Relaxed point defects in Ba2SrWO6 (C2/m)

Each is one defect in a periodic cell, named by the atoms that it adds and removes. Nearby atoms may have rearranged, and its site needn't be the most stable one. Unless it was free, the lattice is the bulk crystal's, which may come from another functional.

One O vacancy (Ba12O35Sr6W6, charge +2), loosely relaxed in r2SCAN:
59
Lattice="10.4439 0 -0.0158 5.222 -9.0542 -0.0079 -3.4142 0 -10.048" pbc="T T T"
Sr 1.773 -8.954 -10.006
Sr 7.185 -6.024 -9.977
Sr 1.789 -3.116 -9.971
O 9.426 -6.492 -9.094
O 3.942 -9.031 -8.95
O 3.977 -3.034 -8.958
Ba 3.855 -5.997 -8.882
Ba 8.63 -2.767 -8.906
Ba 3.468 -0.132 -8.879
O 1.242 -5.291 -8.698
O 6.304 -4.311 -8.485
O 6.251 -7.664 -8.45
O 6.217 -1.539 -8.408
O 1.03 -1.382 -8.429
W 5.26 -9.041 -7.526
W 10.401 -5.971 -7.546
W 5.258 -2.981 -7.532
O 9.176 -4.749 -6.976
O 10.123 -7.694 -6.91
O 4.19 -7.705 -6.617
O 4.339 -4.424 -6.615
O 4.174 -1.709 -6.592
O -0.924 -1.387 -6.602
Ba 6.713 -5.959 -6.207
O 6.556 -8.976 -6.11
O 11.578 -5.663 -6.089
O 6.565 -2.958 -6.112
Ba 1.828 -2.874 -6.134
Ba 7.078 -0.183 -6.08
Sr 8.769 -8.954 -5.113
Sr 3.369 -6.014 -5.074
Sr 8.756 -3.08 -5.089
O 5.522 -6.07 -3.8
O 10.797 -2.984 -3.82
O 5.561 -0.083 -3.82
Ba 5.244 -9.031 -3.68
Ba 5.234 -2.972 -3.692
O 7.928 -4.748 -3.62
O 13.077 -7.701 -3.522
O 7.905 -7.415 -3.487
Ba 10.46 -6.013 -3.509
O 2.715 -4.311 -3.465
O 2.676 -1.607 -3.521
O 7.922 -1.373 -3.519
W 6.992 -6.02 -2.526
W 1.758 -2.954 -2.491
W 6.96 -0.029 -2.49
O 6.112 -4.595 -1.596
O 11.203 -7.731 -1.547
Ba 3.545 -6.002 -1.463
O 11.273 -4.33 -1.513
O 0.799 -1.592 -1.467
O 6.058 -1.389 -1.466
O 6.053 -7.311 -1.446
Ba 8.695 -3.016 -1.362
Ba 8.718 -9.052 -1.336
O 13.589 -9.036 -1.196
O 8.457 -5.979 -1.245
O 3.131 -2.945 -1.14

One Ba vacancy (Ba11O36Sr6W6, charge -2), loosely relaxed in r2SCAN:
59
Lattice="10.4439 0 -0.0158 5.222 -9.0542 -0.0079 -3.4142 0 -10.048" pbc="T T T"
Sr 7.061 -0.001 -9.907
O 9.146 -5.828 -8.998
O 3.925 -3.233 -8.991
O -1.146 -0.002 -9.002
Ba 3.537 -6.001 -8.753
Ba 8.759 -3.054 -8.761
Ba 3.557 -0.002 -8.766
O 11.439 -7.185 -8.635
O 6.215 -1.87 -8.627
O 6.426 -7.741 -8.523
O 1.206 -1.311 -8.52
O 0.974 -4.523 -8.406
O 6.201 -4.53 -8.414
W 10.455 -5.976 -7.551
W 0.115 -0.002 -7.561
W 5.232 -3.081 -7.543
O 4.469 -7.624 -6.687
O 9.411 -7.333 -6.722
O 4.187 -1.726 -6.714
O -0.747 -1.44 -6.681
O 9.376 -4.624 -6.612
O 4.155 -4.435 -6.605
Ba 6.981 -6.063 -6.343
Ba 1.759 -2.99 -6.335
O 11.694 -5.879 -6.117
O 6.471 -3.175 -6.108
O 1.452 -0.001 -6.124
Sr 3.409 -6.174 -5.084
Sr 8.63 -2.881 -5.094
Sr 3.684 -0.002 -5.11
O 5.641 -6.084 -3.949
O 0.417 -2.98 -3.939
Ba 5.297 -9.052 -3.752
O 5.688 -0.008 -3.802
Ba 10.419 -5.971 -3.749
Ba 5.193 -3.085 -3.739
O 8.011 -7.394 -3.487
O 7.944 -4.653 -3.457
O 2.782 -1.659 -3.481
O 2.725 -4.401 -3.448
O 13.316 -7.699 -3.335
O 8.102 -1.354 -3.326
W 6.963 -6.055 -2.544
W 1.742 -3.001 -2.536
W 7.033 -0.002 -2.509
O 11.257 -7.672 -1.561
O 6.007 -7.447 -1.602
O 5.906 -4.725 -1.629
O 11.134 -4.335 -1.633
O 0.778 -1.613 -1.596
O 6.045 -1.392 -1.553
Ba 3.559 -0.004 -1.319
Ba 3.487 -6.098 -1.24
Ba 8.707 -2.961 -1.247
O 8.265 -6.03 -1.124
O 3.044 -3.017 -1.116
O 13.53 -9.051 -1
Sr 10.433 -6.031 -0.025
Sr 5.212 -3.027 -0.017

One Sr vacancy (Ba12O36Sr5W6, charge -2), loosely relaxed in r2SCAN:
59
Lattice="10.4439 0 -0.0158 5.222 -9.0542 -0.0079 -3.4142 0 -10.048" pbc="T T T"
O 9.205 -6.077 -9.02
O 3.982 -2.98 -9.012
Ba 3.42 -6.247 -8.852
Ba 8.639 -2.798 -8.864
O -1.176 -0.002 -8.934
Ba 3.763 0 -8.778
O 1.092 -4.694 -8.483
O 6.318 -4.356 -8.492
O 6.375 -7.695 -8.393
O 11.454 -7.401 -8.44
O 6.226 -1.649 -8.432
O 1.158 -1.357 -8.381
W 10.479 -6.012 -7.577
W 5.257 -3.043 -7.568
W 5.318 -9.053 -7.53
O 4.244 -7.679 -6.653
O 9.429 -4.631 -6.716
O 4.21 -4.427 -6.709
O 9.45 -7.352 -6.608
O 4.223 -1.707 -6.599
O -0.975 -1.375 -6.644
Ba 12.259 -9.052 -6.482
Ba 7.012 -6.025 -6.344
Ba 1.79 -3.032 -6.334
O 11.759 -5.972 -6.114
O 6.537 -3.081 -6.106
O 6.499 -9.051 -5.997
Sr 3.514 -6.046 -5.037
Sr 8.737 -3.007 -5.045
Sr 3.511 0.001 -5.036
O 5.744 -0.006 -4.076
O 5.713 -5.975 -3.972
O 0.49 -3.08 -3.964
Ba 10.461 -6.025 -3.747
Ba 5.237 -3.024 -3.736
Ba -0.008 -0.001 -3.584
O 8.025 -7.35 -3.474
O 2.796 -1.696 -3.465
O 13.218 -7.676 -3.439
O 8.043 -4.629 -3.377
O 2.824 -4.418 -3.369
O 8.003 -1.373 -3.43
W 6.994 -6.009 -2.51
W 1.77 -3.042 -2.501
W 6.933 0 -2.546
O 11.093 -7.698 -1.694
O 5.879 -1.359 -1.681
O 6.022 -7.396 -1.638
O 5.936 -4.688 -1.592
O 11.163 -4.369 -1.6
O 0.792 -1.661 -1.629
Ba 8.499 -9.053 -1.302
Ba 3.608 -6.242 -1.222
Ba 8.826 -2.818 -1.233
O 13.433 -9.05 -1.15
O 8.271 -6.067 -1.068
O 3.048 -2.978 -1.06
Sr 10.444 -6.055 -0.018
Sr 5.221 -2.999 -0.009

One Sr vacancy (Ba12O36Sr5W6, charge -1, atomic moments summing to 0.8 μB), loosely relaxed in r2SCAN:
59
Lattice="10.4439 0 -0.0158 5.222 -9.0542 -0.0079 -3.4142 0 -10.048" pbc="T T T"
O 9.206 -6.09 -9.015
O 3.981 -2.971 -9.006
Ba 3.416 -6.239 -8.858
Ba 8.632 -2.804 -8.867
O -1.185 -0.001 -8.934
Ba 3.773 -0.001 -8.773
O 1.087 -4.692 -8.481
O 6.313 -4.359 -8.49
O 6.363 -7.696 -8.392
O 11.451 -7.397 -8.441
O 6.222 -1.653 -8.433
O 1.145 -1.354 -8.383
W 10.479 -6.003 -7.572
W 5.256 -3.052 -7.564
W 5.32 -9.053 -7.527
O 4.236 -7.686 -6.659
O 9.427 -4.625 -6.724
O 4.208 -4.431 -6.714
O 9.455 -7.35 -6.605
O 4.228 -1.707 -6.597
O -0.98 -1.369 -6.649
Ba 7.023 0 -6.48
Ba 7.019 -6.023 -6.339
Ba 1.796 -3.032 -6.334
O 11.757 -5.972 -6.112
O 6.535 -3.077 -6.104
O 6.497 -9.048 -6.001
Sr 8.734 -9.053 -5.043
Sr 3.516 -6.044 -5.036
Sr 8.736 -3.009 -5.047
O 5.747 -0.008 -4.071
O 5.714 -5.979 -3.973
O 0.492 -3.08 -3.966
Ba 10.453 -6.026 -3.745
Ba 5.23 -3.025 -3.738
Ba 5.231 -9.052 -3.585
O 8.02 -7.351 -3.476
O 2.791 -1.697 -3.469
O 13.223 -7.682 -3.435
O 8.043 -4.626 -3.373
O 2.825 -4.423 -3.364
O 8.01 -1.368 -3.424
W 6.994 -6.001 -2.514
W 1.77 -3.05 -2.507
W 6.933 0 -2.549
O 11.106 -7.701 -1.691
O 5.891 -1.357 -1.681
O 6.026 -7.391 -1.636
O 5.943 -4.686 -1.593
O 11.169 -4.37 -1.601
O 0.795 -1.665 -1.629
Ba 8.486 -9.052 -1.308
O 13.443 -9.051 -1.15
Ba 3.613 -6.232 -1.221
Ba 8.829 -2.831 -1.228
O 8.274 -6.074 -1.075
O 3.048 -2.969 -1.066
Sr 10.446 -6.055 -0.017
Sr 5.221 -2.999 -0.009

One W vacancy (Ba12O36Sr6W5, charge -6), loosely relaxed in r2SCAN:
59
Lattice="10.4439 0 -0.0158 5.222 -9.0542 -0.0079 -3.4142 0 -10.048" pbc="T T T"
O 8.709 -6.041 -9.075
O 3.92 -9.003 -8.928
O 3.92 -3.074 -8.929
O 11.492 -7.559 -8.823
O 1.044 -4.514 -8.806
Ba 8.958 -8.622 -8.561
O 6.23 -7.711 -8.555
O 6.231 -4.361 -8.551
Ba 8.959 -3.454 -8.567
Ba 3.169 -6.032 -8.479
O 6.243 -1.682 -8.52
O 1.026 -1.334 -8.508
W 5.273 -3.016 -7.549
W 0.052 -0.002 -7.542
Ba 12.036 -8.616 -6.552
Ba 7.376 -6.04 -6.617
O 4.3 -1.683 -6.581
O -0.917 -1.335 -6.569
O 4.316 -7.709 -6.549
O 4.318 -4.361 -6.546
Ba 1.59 -3.454 -6.538
O 9.504 -7.56 -6.292
O 9.498 -4.514 -6.294
O 6.628 -8.995 -6.17
O 6.627 -3.069 -6.171
O 1.839 -6.034 -6.023
Sr 8.693 -2.912 -4.95
Sr 3.472 -0.103 -4.943
Sr 3.769 -6.034 -4.839
Ba 10.428 -6.034 -4.328
O 6.073 -6.039 -4.205
O 0.607 -2.935 -4.059
O 5.83 -0.097 -4.07
Ba 5.249 -2.961 -3.86
Ba 0.026 -0.054 -3.854
O 13.31 -7.745 -3.389
O 2.869 -4.333 -3.359
O 2.889 -1.635 -3.253
O 8.114 -1.386 -3.253
O 8.165 -7.423 -3.205
O 8.163 -4.648 -3.207
W 12.202 -9.019 -2.535
W 6.981 -6.036 -2.525
W 1.759 -3.054 -2.516
O 5.799 -7.424 -1.844
O 5.797 -4.648 -1.846
O 0.625 -1.633 -1.788
O 5.849 -1.382 -1.789
O 11.093 -7.739 -1.694
O 11.095 -4.33 -1.68
Ba 8.714 -2.964 -1.188
Ba 3.49 -0.056 -1.181
O 2.91 -2.921 -0.974
O 8.132 -0.082 -0.984
O 7.89 -6.033 -0.845
Ba 3.535 -6.036 -0.724
Sr 10.194 -6.037 -0.213
Sr 5.266 -2.915 -0.098
Sr 0.046 -0.105 -0.092

One W vacancy (Ba12O36Sr6W5, charge -5, atomic moments summing to 0.9 μB), loosely relaxed in r2SCAN:
59
Lattice="10.4439 0 -0.0158 5.222 -9.0542 -0.0079 -3.4142 0 -10.048" pbc="T T T"
O 8.71 -6.039 -9.095
O 3.896 -9.006 -8.903
O 3.895 -3.075 -8.902
O 11.474 -7.509 -8.809
O 1.031 -4.562 -8.792
Ba 8.918 -8.633 -8.587
O 6.217 -7.729 -8.572
O 6.217 -4.345 -8.567
Ba 8.921 -3.441 -8.593
Ba 3.234 -6.038 -8.469
O 6.226 -1.658 -8.529
O 1.01 -1.359 -8.517
W 5.274 -2.994 -7.549
W 0.052 -0.024 -7.542
Ba 7.303 -6.042 -6.636
O 4.317 -1.658 -6.573
O -0.9 -1.36 -6.562
Ba 12.078 -8.632 -6.528
O 4.33 -7.726 -6.532
O 4.33 -4.345 -6.529
Ba 1.626 -3.436 -6.509
O 9.519 -7.502 -6.302
O 9.513 -4.572 -6.305
O 6.652 -8.995 -6.196
O 6.652 -3.07 -6.196
O 1.837 -6.032 -6.002
Sr 8.709 -2.953 -4.947
Sr 3.484 -0.065 -4.939
Sr 3.778 -6.035 -4.827
O 6.086 -6.04 -4.212
Ba 10.478 -6.031 -4.233
O 0.599 -2.942 -4.054
O 5.823 -0.09 -4.067
Ba 5.255 -2.954 -3.868
Ba 0.034 -0.062 -3.863
O 13.304 -7.743 -3.381
O 2.863 -4.334 -3.35
O 2.878 -1.628 -3.283
O 8.103 -1.393 -3.285
O 8.176 -7.42 -3.195
O 8.172 -4.65 -3.198
W 12.203 -9.028 -2.535
W 6.981 -6.036 -2.525
W 1.759 -3.044 -2.516
O 5.79 -7.422 -1.853
O 5.788 -4.65 -1.857
O 0.634 -1.628 -1.76
O 5.86 -1.387 -1.762
O 11.101 -7.737 -1.701
O 11.102 -4.33 -1.686
Ba 8.706 -2.958 -1.18
Ba 3.483 -0.063 -1.173
O 2.917 -2.925 -0.979
O 8.14 -0.077 -0.989
Ba 3.492 -6.034 -0.808
O 7.877 -6.032 -0.839
Sr 10.184 -6.037 -0.222
Sr 5.254 -2.952 -0.105
Sr 0.034 -0.067 -0.096

One interstitial O atom (Ba12O37Sr6W6, charge -2), loosely relaxed in r2SCAN:
61
Lattice="10.4439 0 -0.0158 5.222 -9.0542 -0.0079 -3.4142 0 -10.048" pbc="T T T"
Sr 1.765 -8.82 -10
Sr 1.719 -3.236 -9.937
O 1.359 -5.785 -9.281
O 3.929 -8.987 -8.919
O 9.076 -5.986 -8.906
O 3.897 -3.101 -8.884
Ba 8.783 -8.924 -8.673
Ba 8.686 -2.984 -8.71
Ba 3.732 -6.012 -8.559
O 6.192 -1.658 -8.602
O 6.225 -7.597 -8.452
O 1.085 -1.227 -8.549
O 6.256 -4.358 -8.439
O 11.123 -7.778 -8.175
O 0.484 -4.006 -8.018
W 10.58 -5.924 -7.687
W 5.292 -9.048 -7.545
W 5.268 -2.944 -7.542
O 4.257 -1.58 -6.64
O -0.923 -1.346 -6.619
O 4.299 -7.713 -6.517
O 4.356 -4.272 -6.465
O 9.523 -7.271 -6.43
Ba 7.115 -6.02 -6.366
O 9.42 -4.821 -6.366
Ba 12.21 -9.003 -6.282
O 1.538 -5.916 -6.341
Ba 1.822 -2.927 -6.232
O 6.63 -2.832 -6.179
O 1.4 0.001 -6.138
Sr 8.748 -8.977 -5.01
Sr 3.552 -5.998 -4.991
Sr 8.743 -2.994 -5.031
O 5.769 -6.036 -4.041
Ba 10.42 -5.979 -4.001
O 0.453 -2.853 -3.929
O 5.671 -0.141 -3.923
Ba 5.217 -9.02 -3.769
Ba 5.227 -2.964 -3.773
O 13.13 -7.714 -3.518
O 2.722 -4.289 -3.459
O 8.104 -7.333 -3.364
O 8.063 -4.636 -3.395
O 2.779 -1.578 -3.367
O 8.036 -1.358 -3.347
W 6.976 -5.989 -2.525
W 1.711 -2.936 -2.477
W 6.937 -0.013 -2.482
O 5.897 -4.596 -1.785
O 11.112 -7.687 -1.652
O 5.93 -7.393 -1.747
O 11.127 -4.319 -1.647
O 0.713 -1.578 -1.544
O 5.985 -1.385 -1.528
Ba 3.392 -6.01 -1.338
Ba 8.66 -2.947 -1.239
Ba 3.494 -0.021 -1.235
O 13.461 -8.935 -1.084
O 3.002 -2.982 -1.057
O 8.151 -5.951 -0.995
Sr 10.394 -5.994 -0.067

One interstitial O atom (Ba12O37Sr6W6, charge -1, atomic moments summing to 0.9 μB), loosely relaxed in r2SCAN:
61
Lattice="10.4439 0 -0.0158 5.222 -9.0542 -0.0079 -3.4142 0 -10.048" pbc="T T T"
Sr 1.772 -8.876 -10.02
Sr 1.739 -3.151 -9.98
O 1.317 -5.751 -9.175
O 3.93 -8.986 -8.915
O 9.081 -5.991 -8.899
O 3.89 -3.091 -8.878
Ba 8.657 -2.962 -8.761
Ba 8.758 -8.959 -8.721
Ba 3.775 -6.011 -8.565
O 6.2 -1.665 -8.599
O 1.087 -1.24 -8.54
O 6.232 -7.606 -8.449
O 6.247 -4.364 -8.441
O 11.129 -7.758 -8.216
O 0.491 -4.071 -8.056
W 10.526 -5.968 -7.62
W 5.292 -9.053 -7.54
W 5.267 -2.944 -7.538
O 4.264 -1.576 -6.641
O -0.927 -1.358 -6.634
O 4.308 -7.715 -6.516
O 4.355 -4.276 -6.468
O 9.52 -7.263 -6.448
Ba 7.072 -6.011 -6.351
O 9.445 -4.801 -6.39
Ba 12.238 -9.02 -6.281
O 1.519 -5.931 -6.327
Ba 1.847 -2.921 -6.222
O 6.633 -2.845 -6.185
O 1.399 -0.011 -6.135
Sr 8.747 -8.98 -5.006
Sr 3.545 -5.999 -4.997
Sr 8.745 -2.983 -5.024
O 5.749 -6.032 -4.016
Ba 10.433 -5.977 -3.923
O 0.456 -2.869 -3.933
O 5.674 -0.122 -3.931
Ba 5.227 -9.008 -3.759
Ba 5.235 -2.968 -3.772
O 13.132 -7.695 -3.511
O 2.724 -4.3 -3.46
O 8.076 -7.336 -3.368
O 8.041 -4.631 -3.404
O 2.778 -1.589 -3.384
O 8.031 -1.345 -3.365
W 6.971 -5.983 -2.515
W 1.719 -2.941 -2.487
W 6.942 -0.002 -2.493
O 11.115 -7.674 -1.659
O 5.925 -7.372 -1.699
O 5.898 -4.593 -1.75
O 11.135 -4.326 -1.647
O 0.722 -1.59 -1.543
O 5.987 -1.367 -1.525
Ba 3.389 -6.002 -1.359
Ba 8.663 -2.957 -1.25
Ba 3.486 0 -1.25
O 13.468 -8.931 -1.096
O 3.01 -2.988 -1.066
O 8.172 -5.949 -1.009
Sr 10.407 -5.996 -0.059

One interstitial Ba atom (Ba13O36Sr6W6, charge +2), loosely relaxed in r2SCAN:
61
Lattice="10.4439 0 -0.0158 5.222 -9.0542 -0.0079 -3.4142 0 -10.048" pbc="T T T"
Sr 1.674 -3.017 -9.977
Ba 7.829 -3.017 -9.839
Ba 3.551 -5.878 -8.863
Ba 3.552 -0.157 -8.86
O 9.205 -5.529 -8.808
O -1.239 -0.506 -8.793
O 6.2 -7.804 -8.693
O 11.422 -7.284 -8.702
O 3.781 -3.017 -8.694
O 6.027 -4.43 -8.639
O 6.027 -1.603 -8.638
O 1.2 -4.641 -8.1
O 1.202 -1.392 -8.099
Ba -0.699 -3.015 -7.648
W 5.313 -8.923 -7.466
W 10.536 -6.165 -7.474
W 5.333 -3.016 -7.522
O 9.402 -7.556 -6.928
O 4.176 -7.535 -6.921
O 6.964 -3.016 -6.49
Ba 7.064 -5.936 -6.354
O 4.531 -4.355 -6.4
O 4.529 -1.681 -6.399
Ba 7.061 -0.099 -6.354
Ba 2.252 -3.019 -6.183
O 6.586 -8.622 -6.102
O 11.81 -6.462 -6.11
O 9.614 -5 -6.146
O -0.83 -1.032 -6.127
Sr 8.784 -8.943 -5.066
Sr 3.564 -6.144 -5.058
Sr 8.791 -3.016 -4.805
O 0.622 -3.024 -4.134
O 10.907 -9.008 -3.903
O 5.685 -6.085 -3.895
Ba 10.471 -6.061 -3.752
Ba 5.346 -3.015 -3.767
Ba 5.251 -9.027 -3.738
O 2.929 -4.361 -3.548
O 2.922 -1.669 -3.549
O 13.243 -7.704 -3.4
O 8.026 -7.38 -3.393
O 7.864 -4.6 -3.4
O 7.871 -1.429 -3.398
W 1.873 -3.017 -2.749
W 12.207 -9.03 -2.505
W 6.986 -6.059 -2.498
O 11.255 -4.418 -1.825
O 0.8 -1.625 -1.812
O 11.215 -7.737 -1.525
O 5.999 -7.354 -1.517
O 5.98 -4.661 -1.478
O 5.98 -1.375 -1.479
Ba 3.512 -6.013 -1.278
Ba 8.251 -3.016 -1.262
Ba 3.506 -0.021 -1.28
O 3.022 -3.015 -1.154
O 8.34 -5.981 -1.131
O 8.337 -0.045 -1.128
Sr 5.271 -8.988 -0.023
Sr 10.493 -6.099 -0.029

One interstitial Ba atom (Ba13O36Sr6W6, charge +3, atomic moments summing to 0.8 μB), loosely relaxed in r2SCAN:
61
Lattice="10.4439 0 -0.0158 5.222 -9.0542 -0.0079 -3.4142 0 -10.048" pbc="T T T"
Sr 1.67 -3.018 -9.988
Ba 7.862 -3.02 -9.828
Ba 3.566 -5.854 -8.893
Ba 3.57 -0.172 -8.891
O 9.245 -5.49 -8.83
O -1.187 -0.554 -8.818
O 6.181 -7.777 -8.661
O 11.407 -7.306 -8.676
O 3.771 -3.012 -8.69
O 6.029 -4.424 -8.649
O 6.033 -1.607 -8.647
O 1.185 -4.657 -8.11
O 1.178 -1.369 -8.118
Ba -0.694 -3.022 -7.601
W 5.337 -3.016 -7.528
W 5.319 -8.888 -7.425
W 10.54 -6.194 -7.443
O 4.097 -7.565 -6.966
O 9.335 -7.531 -6.966
O 6.973 -3.014 -6.501
O 4.539 -4.359 -6.406
O 4.535 -1.676 -6.405
Ba 7.06 -5.894 -6.325
Ba 7.048 -0.134 -6.318
Ba 2.271 -3.022 -6.167
O 6.578 -8.598 -6.089
O 11.8 -6.483 -6.101
O 9.617 -5.022 -6.136
O -0.826 -1.011 -6.122
Sr 8.79 -8.933 -5.071
Sr 3.569 -6.155 -5.065
Sr 8.782 -3.016 -4.788
O 0.609 -3.023 -4.142
O 10.902 -9.008 -3.897
O 5.682 -6.095 -3.892
Ba 5.243 -9.041 -3.703
Ba 10.47 -6.047 -3.718
Ba 5.332 -3.014 -3.749
O 2.911 -4.364 -3.579
O 2.902 -1.666 -3.579
O 13.233 -7.702 -3.406
O 8.021 -7.381 -3.395
O 7.86 -4.607 -3.401
O 7.873 -1.421 -3.395
W 1.865 -3.019 -2.758
W 12.206 -9.027 -2.505
W 6.982 -6.06 -2.5
O 11.262 -4.414 -1.819
O 0.805 -1.631 -1.805
O 11.221 -7.742 -1.513
O 6.007 -7.352 -1.505
O 5.989 -4.669 -1.473
O 5.995 -1.372 -1.474
Ba 3.508 -6.013 -1.3
Ba 8.271 -3.018 -1.257
Ba 3.513 -0.023 -1.308
O 3.042 -3.012 -1.191
O 8.357 -5.988 -1.143
O 8.357 -0.034 -1.14
Sr 5.277 -8.99 -0.015
Sr 10.498 -6.1 -0.022

One interstitial Sr atom (Ba12O36Sr7W6, charge +2), loosely relaxed in r2SCAN:
61
Lattice="10.4439 0 -0.0158 5.222 -9.0542 -0.0079 -3.4142 0 -10.048" pbc="T T T"
Ba 3.492 -5.912 -8.808
O 9.111 -5.716 -8.845
O 3.759 -3.023 -8.796
O -1.334 -0.323 -8.825
Ba 3.492 -0.132 -8.806
O 6.205 -7.796 -8.664
O 11.424 -7.302 -8.674
O 6.089 -4.396 -8.662
O 6.092 -1.654 -8.67
O 1.058 -4.606 -8.269
O 1.057 -1.436 -8.27
Ba 9.443 -3.021 -7.965
W 5.286 -3.021 -7.568
W 5.271 -8.963 -7.509
W 10.491 -6.131 -7.519
O 4.239 -7.557 -6.802
O 9.459 -7.538 -6.814
O 4.415 -4.371 -6.527
O 4.414 -1.667 -6.533
Ba 7.031 -6.003 -6.406
O 6.798 -3.018 -6.393
Ba 7.031 -0.042 -6.41
O 9.577 -4.9 -6.275
Ba 2.079 -3.021 -6.329
O -0.862 -1.143 -6.256
O 6.616 -8.808 -6.171
O 11.836 -6.289 -6.181
Sr 8.751 -9.011 -5.035
Sr 3.526 -6.081 -5.026
Sr 8.793 -3.021 -4.878
O 0.645 -3.04 -4.138
O 10.932 -9.043 -4.024
O 5.707 -6.071 -4.013
Ba 5.347 -3.017 -3.885
Ba 5.194 -9.026 -3.807
Ba 10.415 -6.068 -3.818
O 13.214 -7.687 -3.408
O 8.002 -7.404 -3.4
O 7.896 -4.64 -3.427
O 2.957 -4.351 -3.416
O 2.935 -1.683 -3.423
O 7.908 -1.397 -3.424
W 1.836 -3.025 -2.711
W 12.157 -9.027 -2.557
W 6.935 -6.07 -2.548
O 11.146 -4.441 -1.853
O 0.675 -1.625 -1.843
O 11.077 -7.748 -1.654
O 5.87 -7.359 -1.641
O 5.911 -4.656 -1.593
O 5.915 -1.395 -1.595
Ba 3.434 -6.028 -1.254
Ba 8.156 -3.02 -1.338
Ba 3.43 -0.015 -1.256
O 8.207 -6.029 -1.098
O 8.203 -0.005 -1.096
O 2.778 -3.013 -0.952
Sr 5.193 -8.983 -0.09
Sr 10.418 -6.119 -0.097
Sr 5.026 -3.022 -0.041
Sr 10.973 -3.032 -0.018

One interstitial Sr atom (Ba12O36Sr7W6, charge +1, atomic moments summing to 0.9 μB), loosely relaxed in r2SCAN:
61
Lattice="10.4439 0 -0.0158 5.222 -9.0542 -0.0079 -3.4142 0 -10.048" pbc="T T T"
Ba 3.496 -5.913 -8.791
O 9.115 -5.735 -8.848
O 3.78 -3.023 -8.813
O -1.333 -0.306 -8.826
Ba 3.494 -0.134 -8.79
O 6.213 -7.797 -8.652
O 11.436 -7.301 -8.66
O 6.12 -4.391 -8.677
O 6.121 -1.657 -8.68
O 1.061 -4.602 -8.264
O 1.059 -1.441 -8.266
Ba 9.446 -3.022 -7.987
W 5.293 -3.023 -7.581
W 5.276 -8.972 -7.506
W 10.497 -6.125 -7.515
O 4.249 -7.559 -6.792
O 9.467 -7.538 -6.806
O 4.421 -4.378 -6.539
O 4.422 -1.665 -6.542
Ba 7.019 -6.004 -6.421
O 6.812 -3.02 -6.396
Ba 7.02 -0.04 -6.426
O 9.564 -4.894 -6.279
Ba 2.076 -3.019 -6.275
O -0.876 -1.15 -6.261
O 6.622 -8.821 -6.168
O 11.841 -6.279 -6.174
Sr 8.76 -9.009 -5.026
Sr 3.535 -6.084 -5.017
Sr 8.765 -3.02 -4.872
O 0.58 -3.038 -4.112
O 10.951 -9.05 -4.038
O 5.726 -6.064 -4.025
Ba 5.296 -3.019 -3.862
Ba 5.2 -9.042 -3.807
Ba 10.421 -6.051 -3.815
O 2.97 -4.376 -3.453
O 2.953 -1.66 -3.459
O 13.213 -7.689 -3.4
O 8.001 -7.402 -3.39
O 7.913 -4.641 -3.411
O 7.926 -1.396 -3.404
W 1.806 -3.023 -2.71
W 12.152 -9.029 -2.55
W 6.931 -6.068 -2.541
O 11.127 -4.518 -1.827
O 0.657 -1.542 -1.818
O 11.055 -7.762 -1.661
O 5.85 -7.344 -1.645
O 5.905 -4.646 -1.601
O 5.912 -1.403 -1.6
Ba 3.414 -5.989 -1.283
Ba 8.158 -3.022 -1.341
Ba 3.411 -0.058 -1.281
O 13.404 -9.045 -1.085
O 8.188 -6.035 -1.08
O 2.82 -3.01 -0.962
Sr 5.183 -8.974 -0.095
Sr 10.409 -6.129 -0.102
Sr 11.013 -3.026 -0.076
Sr 5.041 -3.023 -0.026

One interstitial W atom (Ba12O36Sr6W7, charge +6), loosely relaxed in r2SCAN:
61
Lattice="10.4439 0 -0.0158 5.222 -9.0542 -0.0079 -3.4142 0 -10.048" pbc="T T T"
Sr 1.879 -8.94 -9.982
Sr 7.084 -6.163 -9.99
Ba 7.783 -3.031 -9.141
O 4.226 -8.971 -9.028
O 9.421 -6.094 -9.02
Ba 3.678 -5.937 -8.961
O 4.015 -3.017 -9.035
Ba 3.686 -0.102 -8.973
O 5.972 -4.577 -8.435
O 1.417 -4.391 -8.354
O 5.982 -1.467 -8.442
W 0.199 -3.01 -8.323
O 1.433 -1.653 -8.339
O 6.558 -7.848 -8.179
O 11.759 -7.243 -8.217
W 5.279 -8.944 -7.479
W 10.503 -6.137 -7.49
W 5.091 -3.017 -7.515
O 9.602 -4.252 -7.268
O -0.86 -1.77 -7.275
O 4.221 -7.806 -6.57
O 9.453 -7.275 -6.568
O 4.221 -4.329 -6.478
O 4.222 -1.699 -6.483
O 6.666 -3.016 -6.41
Ba 6.87 -5.857 -6.2
Ba 6.855 -0.168 -6.201
O 11.477 -5.59 -5.977
O 1.008 -0.459 -5.952
Ba 2.044 -3.022 -5.832
Sr 8.772 -3.007 -5.262
Sr 8.563 -9.039 -5.081
Sr 3.359 -6.047 -5.062
O 10.764 -8.902 -3.941
O 5.557 -6.211 -3.947
Ba 5.334 -3.012 -3.934
O 7.888 -4.738 -3.78
O 10.708 -3.032 -3.769
O 7.893 -1.283 -3.783
Ba 5.146 -8.912 -3.563
Ba 10.371 -6.179 -3.577
O 13.093 -7.608 -3.506
O 7.894 -7.471 -3.495
O 2.798 -4.292 -3.314
O 2.781 -1.744 -3.326
W 12.196 -9.032 -2.638
W 6.976 -6.057 -2.631
W 1.598 -3.024 -2.558
O 5.968 -4.647 -1.846
O 6 -1.403 -1.829
Ba 8.627 -3.015 -1.681
Ba 8.733 -9.045 -1.453
O 11.295 -7.815 -1.461
O 6.082 -7.285 -1.459
Ba 3.503 -6.057 -1.429
O 11.407 -4.372 -1.429
O 0.958 -1.681 -1.413
O 8.438 -0.138 -1.356
O 8.428 -5.876 -1.349
Sr 5.606 -3.03 -0.362
O 3.173 -3.004 -0.005
